Relaxed surfaces of TaMoB (P4/mbm)

Miller indices refer to the conventional cell with roughly a = 5.7 Å, c = 4.8 Å. A slab's termination, or an adsorbate's site, needn't be the most stable one. Unless it was free, the lattice is the bulk crystal's, which may come from another functional.

A (001) slab (12 B, 12 Mo and 12 Ta atoms), relaxed in r2SCAN with the first 12 atoms held:
36
Lattice="5.6528 0 0 0 5.6528 0 0 0 27.9999" pbc="T T F"
B 0 0 12.284
B 2.826 2.826 12.284
Mo 3.764 0.937 13.299
Mo 0.937 1.889 13.299
Mo 4.716 3.764 13.299
Mo 1.889 4.716 13.299
B 0 0 14.313
B 2.826 2.826 14.313
Ta 1.832 0.994 15.716
Ta 4.659 1.832 15.716
Ta 0.994 3.821 15.716
Ta 3.821 4.659 15.716
B 0 0 7.809
B 2.826 2.826 7.809
Mo 3.762 0.935 8.48
Mo 0.935 1.891 8.48
Mo 4.718 3.762 8.48
Mo 1.891 4.718 8.48
B 0 0 9.605
B 2.826 2.826 9.605
Ta 1.836 0.99 10.879
Ta 4.662 1.836 10.879
Ta 0.99 3.817 10.879
Ta 3.817 4.662 10.879
B 0 0 17.124
B 2.826 2.826 17.124
Mo 3.771 0.945 18.128
Mo 0.945 1.882 18.128
Mo 4.708 3.771 18.128
Mo 1.882 4.708 18.128
B 0 0 19.203
B 2.826 2.826 19.203
Ta 1.831 0.995 20.483
Ta 4.658 1.831 20.483
Ta 0.995 3.821 20.483
Ta 3.821 4.658 20.483

A (101) slab (12 B, 12 Mo and 12 Ta atoms), relaxed in r2SCAN:
36
Lattice="5.6528 0 0 0 7.438 0 0 0 24.7036" pbc="T T F"
Ta 3.803 2.494 7.619
Mo 1.019 6.245 7.629
B 2.823 0.214 7.731
B 5.613 4.112 7.993
Ta 1.072 1.783 8.052
Mo 3.779 5.477 8.101
Ta 4.682 0.274 9.25
Mo 1.91 4.029 9.248
B 5.631 5.354 9.455
B 2.801 1.899 9.758
Mo 4.689 3.269 9.935
Ta 1.8 7.031 9.907
Mo 0.934 1.878 11.128
Ta 3.82 5.556 11.146
B 2.812 3.244 11.291
B 5.637 7.208 11.584
Mo 3.761 1.139 11.735
Ta 0.988 4.896 11.705
Ta 4.664 3.376 12.999
Mo 1.892 7.132 12.968
B 0.016 1.063 13.12
B 2.841 5.028 13.413
Ta 1.832 2.715 13.558
Mo 4.719 6.393 13.575
Ta 3.852 1.241 14.797
Mo 0.964 5.002 14.769
B 2.851 6.372 14.946
B 0.022 2.917 15.249
Ta 0.971 0.56 15.454
Mo 3.742 4.242 15.455
Mo 1.873 2.794 16.602
B 0.039 4.159 16.71
Ta 4.581 6.488 16.652
B 2.83 0.62 16.973
Mo 4.634 2.026 17.074
Ta 1.85 5.778 17.084

A (110) slab (12 B, 12 Mo and 12 Ta atoms), relaxed in r2SCAN with the first 12 atoms held:
36
Lattice="4.8341 0 0 0 7.9943 0 0 0 25.5661" pbc="T T F"
Mo 2.417 0.673 11.447
Mo 2.417 3.324 11.447
Ta 0 4.59 11.447
Ta 0 7.402 11.447
Mo 2.417 5.996 12.773
Ta 0 1.999 12.853
B 1.402 0 13.446
B 3.432 0 13.446
B 1.402 3.997 13.446
B 3.432 3.997 13.446
Ta 0 5.996 14.038
Mo 2.417 1.999 14.119
Ta 0 0.608 7.632
Ta 0 3.389 7.632
Mo 2.417 4.694 7.617
Mo 2.417 7.298 7.617
Mo 2.417 1.999 8.601
Ta 0 5.996 8.702
B 1.416 0.014 9.482
B 3.418 0.014 9.482
B 1.416 3.983 9.482
B 3.418 3.983 9.482
Ta 0 1.999 10.049
Mo 2.417 5.996 10.149
Mo 2.417 4.702 15.395
Mo 2.417 7.289 15.395
Ta 0 0.578 15.458
Ta 0 3.419 15.458
Mo 2.417 1.999 16.772
Ta 0 5.996 16.956
B 1.488 4.026 17.353
B 3.347 4.026 17.353
B 1.488 7.966 17.353
B 3.347 7.966 17.353
Ta 0 1.999 17.872
Mo 2.417 5.996 18.062

A (211) slab (20 B, 20 Mo and 20 Ta atoms), relaxed in r2SCAN:
60
Lattice="7.438 0 0 1.1543 9.2707 0 0 0 25.1606" pbc="T T F"
B 5.285 1.935 7.688
B 5.534 6.85 7.745
Mo 1.45 4.014 7.809
Ta 2.026 8.695 7.884
Ta 5.59 4.37 7.987
Mo 6.379 9.043 8.123
Ta 2.925 1.412 8.178
Mo 3.406 6 8.177
B 4.323 8.094 8.264
Ta 7.796 6.387 8.45
Mo 7.333 1.919 8.475
B 3.42 3.754 8.843
B 2.055 4.991 9.736
B 1.247 0.595 9.88
Ta 5.044 2.299 10.013
Mo 5.588 6.861 10.021
Ta 7.167 4.278 10.331
Ta 2.556 7.407 10.257
Mo 7.707 8.927 10.308
Mo 2.033 2.746 10.363
Ta 3.529 0.052 10.674
Mo 4.156 4.778 10.73
B 7.382 1.791 10.787
B 7.712 6.655 10.961
B 6.338 7.921 11.949
B 5.539 3.497 12.106
Mo 1.302 0.529 12.206
Ta 1.909 5.216 12.218
Ta 5.704 1.02 12.525
Mo 3.434 2.557 12.589
Mo 6.313 5.644 12.572
Ta 4.043 7.181 12.635
Ta 0.399 2.985 12.943
Mo 1.007 7.672 12.955
B 4.207 4.704 13.054
B 3.408 0.279 13.211
B 2.034 1.546 14.2
Mo 5.591 3.423 14.431
B 2.364 6.41 14.373
Ta 6.218 8.149 14.487
Ta 2.58 3.922 14.83
Mo 7.713 5.454 14.797
Ta 7.19 0.794 14.904
Mo 3.194 8.545 14.853
Mo 4.159 1.339 15.14
Ta 4.702 5.902 15.147
B 1.061 7.606 15.281
B 7.692 3.21 15.424
B 6.327 4.447 16.317
Ta 1.951 1.814 16.711
Mo 2.414 6.282 16.686
B 5.424 0.107 16.896
Mo 6.341 2.201 16.983
Ta 6.821 6.789 16.983
Mo 4.522 8.429 17.038
Ta 4.157 3.831 17.174
Ta 1.437 8.776 17.277
B 4.213 1.351 17.415
Mo 0.859 4.187 17.351
B 4.462 6.265 17.473

A (112) slab (20 B, 20 Mo and 20 Ta atoms), relaxed in r2SCAN:
60
Lattice="7.9943 0 0 0 9.3422 0 0 0 24.6283" pbc="T T F"
Ta 5.996 5.665 7.576
Mo 5.996 0.804 7.676
B 4.06 1.873 8.168
B 7.931 1.873 8.168
Ta 0.559 4.285 8.251
Ta 3.439 4.285 8.251
Mo 0.614 8.994 8.289
Mo 3.384 8.994 8.289
B 4.04 6.699 8.443
B 7.951 6.699 8.443
Ta 5.996 3.142 8.863
Mo 5.996 7.859 8.904
Ta 1.999 2.017 9.317
Mo 1.999 6.628 9.412
B 0 7.682 10.092
B 3.997 7.682 10.092
Ta 4.585 0.794 10.301
Ta 7.406 0.794 10.301
Mo 4.673 5.472 10.285
Mo 7.319 5.472 10.285
B 0.002 3.222 10.405
B 3.995 3.222 10.405
Mo 1.999 4.341 10.896
Ta 1.999 8.94 10.944
Mo 5.996 3.19 11.624
Ta 5.996 7.927 11.617
B 0.029 4.274 12.138
B 3.968 4.274 12.138
Mo 0.7 2.042 12.314
Mo 3.297 2.042 12.314
Ta 0.625 6.713 12.314
Ta 3.372 6.713 12.314
B 0.029 9.152 12.491
B 3.968 9.152 12.491
Mo 5.996 0.894 13.004
Ta 5.996 5.499 13.011
Ta 1.999 4.486 13.684
Mo 1.999 9.085 13.732
B 0.002 0.862 14.223
B 3.995 0.862 14.223
Ta 4.585 3.289 14.328
Ta 7.406 3.289 14.328
Mo 4.673 7.954 14.344
Mo 7.319 7.954 14.344
B 0 5.744 14.536
B 3.997 5.744 14.536
Mo 1.999 6.798 15.217
Ta 1.999 2.067 15.311
Mo 5.996 5.567 15.724
Ta 5.996 0.942 15.766
B 4.04 6.727 16.186
B 7.951 6.727 16.186
Mo 0.614 4.432 16.34
Mo 3.384 4.432 16.34
Ta 0.559 9.141 16.377
Ta 3.439 9.141 16.377
B 4.06 2.21 16.461
B 7.931 2.21 16.461
Mo 5.996 3.28 16.952
Ta 5.996 7.761 17.052
